Relaxed structures from a DFT study of the reaction C2H2* → CHC* + H* on Mo(110) precovered with 10.7 O per nm²

They can include metastable forms and reference structures, such as a clean host or a free molecule. Learned potentials proposed many of the starting structures, and made any amorphous part.

A slab (Mo64O12), relaxed in rev-vdW-DF2 with the first 32 atoms held:
76
Lattice="10.9074 0 0 -3.6358 10.2836 0 0 0 22.5" pbc="T T F"
Mo 0 0 6
Mo 2.727 0 6
Mo 5.454 0 6
Mo 8.181 0 6
Mo -0.909 2.571 6
Mo 1.818 2.571 6
Mo 4.545 2.571 6
Mo 7.272 2.571 6
Mo -1.818 5.142 6
Mo 0.909 5.142 6
Mo 3.636 5.142 6
Mo 6.363 5.142 6
Mo -2.727 7.713 6
Mo 0 7.713 6
Mo 2.727 7.713 6
Mo 5.454 7.713 6
Mo 0.909 1.285 8.226
Mo 3.636 1.285 8.226
Mo 6.363 1.285 8.226
Mo 9.089 1.285 8.226
Mo 0 3.856 8.226
Mo 2.727 3.856 8.226
Mo 5.454 3.856 8.226
Mo 8.181 3.856 8.226
Mo -0.909 6.427 8.226
Mo 1.818 6.427 8.226
Mo 4.545 6.427 8.226
Mo 7.272 6.427 8.226
Mo -1.818 8.998 8.226
Mo 0.909 8.998 8.226
Mo 3.636 8.998 8.226
Mo 6.363 8.998 8.226
Mo -0.878 2.549 10.434
Mo 1.833 2.546 10.442
Mo -3.608 10.278 10.442
Mo -0.873 10.258 10.428
Mo 4.561 2.543 10.485
Mo 7.31 2.544 10.486
Mo -1.78 5.114 10.486
Mo 0.919 5.125 10.469
Mo 3.65 5.129 10.482
Mo 6.398 5.117 10.496
Mo -2.695 7.707 10.485
Mo 0.019 7.703 10.477
Mo 2.733 7.708 10.483
Mo 5.47 7.704 10.482
Mo 1.833 10.269 10.477
Mo 4.564 10.28 10.469
Mo 0.958 1.251 12.55
Mo 6.452 1.211 12.726
Mo 9.209 1.159 12.665
Mo 3.659 1.314 12.684
Mo 8.366 3.726 12.724
Mo 0.158 3.785 12.664
Mo 5.599 3.806 12.723
Mo 2.847 3.874 12.652
Mo 7.367 6.306 12.723
Mo -0.808 6.368 12.726
Mo 1.904 6.421 12.725
Mo 4.639 6.361 12.744
Mo 3.67 8.918 12.726
Mo 6.386 8.88 12.652
Mo -1.837 8.967 12.684
Mo 0.89 9.012 12.759
O 7.851 0.311 13.871
O 4.953 0.386 13.886
O 4.103 2.928 13.863
O 6.948 2.857 13.881
O 0.506 5.347 13.871
O 5.959 5.427 13.927
O 8.713 5.352 13.881
O 3.211 5.455 13.896
O 5.018 8.01 13.896
O 7.697 8.01 13.862
O -0.53 8.056 13.886
O 2.241 8.056 13.92
